Relaxed structures: Fm-3m Pd(110) on P41212 SiO2(100)

3 cells of Pd(110) on 1 of SiO2(100), with [1-1-2] along [010]; the film is strained by +3.8% and +1.6% in the plane and −2.1% along its normal. The learned potential PET-MAD placed the film on the substrate, for up to three pairs of terminations. DFT then relaxed up to 6 Å on each side of the interface, with the rest of the substrate held and the rest of the film rigid, and the same atoms of each slab alone.

The interface (32 O, 27 Pd and 16 Si atoms), relaxed in r2SCAN+rVV10:
75
Lattice="4.9536 0 0 0 6.8552 0 0 0 44.8" pbc="T T F"
O 1.137 3.572 7.014
O 0.629 6.293 7.494
O 3.039 5.474 7.573
Si 1.492 4.84 7.777
Si 4.087 6.593 7.819
O 3.666 1.179 8.285
O 1.343 4.765 9.434
Si 3.437 1.758 9.81
O 1.906 2.177 10.006
O 4.392 3.012 10.093
Si 0.978 3.47 10.316
O 3.796 0.462 10.718
O 1.174 3.877 11.866
Si 3.989 0 12.261
O 0.569 6.405 12.471
O 3.046 5.591 12.599
Si 1.513 5.141 12.809
O 3.651 1.264 13.205
O 1.302 4.691 14.343
Si 3.441 1.714 14.738
O 1.908 2.164 14.948
O 4.385 2.978 15.076
Si 0.964 3.428 15.286
O 3.779 0.45 15.682
O 1.174 3.877 16.819
Si 3.989 0 17.215
O 0.569 6.405 17.425
O 3.046 5.591 17.553
Si 1.513 5.141 17.763
O 3.651 1.264 18.158
O 1.302 4.691 19.296
Si 3.441 1.714 19.692
O 1.908 2.164 19.902
O 4.385 2.978 20.03
Si 0.964 3.428 20.24
O 3.788 0.425 20.596
O 1.181 3.874 21.777
Si 4.024 6.832 22.125
O 0.62 6.42 22.311
O 3.096 5.556 22.47
Si 1.549 5.155 22.689
O 3.655 1.234 23.056
O 1.317 4.763 24.242
Si 3.406 1.758 24.56
O 1.837 2.179 24.647
O 4.307 3.108 24.766
Si 0.911 3.443 25.093
O 3.833 0.64 25.642
Pd 1.482 3.876 27.248
Pd 3.176 6.191 27.207
Pd 4.854 1.536 27.285
Pd 2.359 1.619 28.514
Pd 3.992 3.9 28.451
Pd 0.72 6.147 28.504
Pd 4.862 1.629 29.883
Pd 1.554 3.897 29.909
Pd 3.199 6.174 29.855
Pd 2.387 1.612 31.219
Pd 4.03 3.908 31.198
Pd 0.731 6.188 31.213
Pd 4.865 1.619 32.572
Pd 1.562 3.904 32.572
Pd 3.214 6.189 32.572
Pd 2.389 1.619 33.885
Pd 4.041 3.904 33.885
Pd 0.738 6.189 33.885
Pd 4.872 1.623 35.218
Pd 1.57 3.909 35.218
Pd 3.221 6.194 35.218
Pd 2.396 1.62 36.614
Pd 4.047 3.905 36.614
Pd 0.744 6.191 36.614
Pd 4.872 1.617 37.821
Pd 1.57 3.902 37.821
Pd 3.221 6.187 37.821

The slab of P41212 SiO2(100) alone (32 O and 16 Si atoms), relaxed in r2SCAN+rVV10:
48
Lattice="4.9536 0 0 0 6.8552 0 0 0 32" pbc="T T F"
O 1.137 3.572 6.785
O 3.039 5.474 7.344
O 0.629 6.293 7.264
Si 1.492 4.84 7.547
Si 4.087 6.593 7.589
O 3.666 1.179 8.055
O 1.343 4.765 9.204
Si 3.437 1.758 9.58
O 1.906 2.177 9.777
O 4.392 3.012 9.864
Si 0.978 3.47 10.086
O 3.796 0.462 10.488
O 1.174 3.877 11.636
Si 3.989 0 12.031
O 0.569 6.405 12.241
O 3.046 5.591 12.37
Si 1.513 5.141 12.58
O 3.651 1.264 12.975
O 1.302 4.691 14.113
Si 3.441 1.714 14.508
O 1.908 2.164 14.718
O 4.385 2.978 14.846
Si 0.964 3.428 15.056
O 3.779 0.45 15.452
O 1.174 3.877 16.59
Si 3.989 0 16.985
O 0.569 6.405 17.195
O 3.046 5.591 17.323
Si 1.513 5.141 17.533
O 3.651 1.264 17.929
O 1.302 4.691 19.067
Si 3.441 1.714 19.462
O 1.908 2.164 19.672
O 4.385 2.978 19.8
Si 0.964 3.428 20.01
O 3.805 0.433 20.375
O 1.15 3.893 21.551
Si 3.974 0.041 21.937
O 3.043 5.606 22.237
O 0.559 6.441 22.182
Si 1.517 5.186 22.461
O 3.578 1.355 22.781
O 1.323 4.598 23.983
Si 3.492 1.411 24.444
Si 0.912 3.165 24.475
O 1.96 2.05 24.709
O 4.365 2.849 24.726
O 3.884 0.122 25.154

The strained slab of Fm-3m Pd(110) alone (27 Pd atoms), relaxed in r2SCAN+rVV10:
27
Lattice="4.9536 0 0 0 6.8552 0 0 0 24" pbc="T T F"
Pd 4.857 1.585 6.755
Pd 1.555 3.87 6.755
Pd 3.206 6.155 6.755
Pd 2.379 1.585 7.92
Pd 4.03 3.87 7.92
Pd 0.728 6.155 7.92
Pd 4.853 1.584 9.351
Pd 1.551 3.869 9.351
Pd 3.202 6.154 9.351
Pd 2.375 1.582 10.654
Pd 4.026 3.868 10.654
Pd 0.723 6.152 10.654
Pd 4.851 1.582 12.01
Pd 1.549 3.867 12.01
Pd 3.2 6.152 12.01
Pd 2.376 1.582 13.323
Pd 4.027 3.867 13.323
Pd 0.724 6.152 13.323
Pd 4.858 1.587 14.655
Pd 1.556 3.872 14.655
Pd 3.207 6.157 14.655
Pd 2.382 1.584 16.052
Pd 4.033 3.869 16.052
Pd 0.73 6.154 16.052
Pd 4.858 1.58 17.259
Pd 1.556 3.865 17.259
Pd 3.207 6.15 17.259

The interface (32 O, 27 Pd and 16 Si atoms), relaxed in r2SCAN+rVV10:
75
Lattice="4.9536 0 0 0 6.8552 0 0 0 46.08" pbc="T T F"
O 3.676 0.324 7.059
Si 3.956 0.175 8.536
O 0.573 6.581 9.006
O 3.128 5.717 9.319
O 3.649 1.395 9.606
Si 1.604 5.606 9.611
O 1.16 4.533 10.659
Si 3.381 1.703 11.145
O 1.815 2.079 11.379
O 4.274 2.967 11.625
Si 0.876 3.332 11.736
O 3.744 0.414 12.058
O 1.174 3.877 13.209
Si 3.989 0 13.605
O 0.569 6.405 13.815
O 3.046 5.591 13.943
Si 1.513 5.141 14.153
O 3.651 1.264 14.548
O 1.302 4.691 15.686
Si 3.441 1.714 16.082
O 1.908 2.164 16.292
O 4.385 2.978 16.42
Si 0.964 3.428 16.63
O 3.779 0.45 17.025
O 1.174 3.877 18.163
Si 3.989 0 18.558
O 0.569 6.405 18.769
O 3.046 5.591 18.897
Si 1.513 5.141 19.107
O 3.651 1.264 19.502
O 1.302 4.691 20.64
Si 3.441 1.714 21.035
O 1.908 2.164 21.245
O 4.385 2.978 21.373
Si 0.964 3.428 21.583
O 3.795 0.543 22.074
O 1.199 3.841 23.113
O 0.756 6.419 23.517
Si 4.13 6.768 23.524
O 3.231 5.426 23.624
Si 1.673 5.152 23.922
O 3.774 0.826 24.797
O 1.449 4.822 25.482
O 4.386 3.131 25.806
O 1.914 2.211 25.916
Si 3.488 1.775 26.091
Si 0.952 3.479 26.232
O 1.034 3.901 27.798
Pd 4.16 1.101 28.211
Pd 1.077 5.95 28.449
Pd 2.974 3.473 28.55
Pd 1.854 1.189 29.692
Pd 3.548 5.788 29.727
Pd 0.254 3.402 29.758
Pd 4.36 1.169 31.039
Pd 1.085 5.743 31.12
Pd 2.698 3.468 31.16
Pd 1.879 1.176 32.419
Pd 0.222 3.452 32.416
Pd 3.565 5.769 32.431
Pd 4.37 1.186 33.786
Pd 2.718 3.471 33.786
Pd 1.067 5.756 33.786
Pd 1.894 1.186 35.099
Pd 0.243 3.471 35.099
Pd 3.545 5.756 35.099
Pd 4.377 1.181 36.431
Pd 2.725 3.466 36.431
Pd 1.074 5.751 36.431
Pd 1.9 1.184 37.828
Pd 0.249 3.469 37.828
Pd 3.551 5.754 37.828
Pd 4.377 1.188 39.034
Pd 2.726 3.473 39.034
Pd 1.075 5.758 39.034

The slab of P41212 SiO2(100) alone (32 O and 16 Si atoms), relaxed in r2SCAN+rVV10:
48
Lattice="4.9536 0 0 0 6.8552 0 0 0 34.56" pbc="T T F"
O 3.676 0.324 6.753
Si 3.956 0.175 8.23
O 0.573 6.581 8.7
O 3.128 5.717 9.012
O 3.649 1.395 9.3
Si 1.604 5.606 9.305
O 1.16 4.533 10.353
Si 3.381 1.703 10.838
O 1.815 2.079 11.073
O 4.274 2.967 11.318
Si 0.876 3.332 11.429
O 3.744 0.414 11.752
O 1.174 3.877 12.903
Si 3.989 0 13.298
O 0.569 6.405 13.508
O 3.046 5.591 13.636
Si 1.513 5.141 13.847
O 3.651 1.264 14.242
O 1.302 4.691 15.38
Si 3.441 1.714 15.775
O 1.908 2.164 15.985
O 4.385 2.978 16.113
Si 0.964 3.428 16.323
O 3.779 0.45 16.719
O 1.174 3.877 17.857
Si 3.989 0 18.252
O 0.569 6.405 18.462
O 3.046 5.591 18.59
Si 1.513 5.141 18.8
O 3.651 1.264 19.196
O 1.302 4.691 20.333
Si 3.441 1.714 20.729
O 1.908 2.164 20.939
O 4.385 2.978 21.067
Si 0.964 3.428 21.277
O 3.742 0.473 21.706
O 1.214 3.84 22.811
O 0.683 6.384 23.193
Si 4.079 6.762 23.171
O 3.135 5.503 23.508
Si 1.562 5.132 23.729
O 3.856 1.068 24.291
O 1.23 4.842 25.249
Si 3.385 2.164 25.31
O 1.846 2.34 25.417
O 4.417 3.108 25.952
Si 1.046 3.592 26.328
O 1.5 3.712 27.759
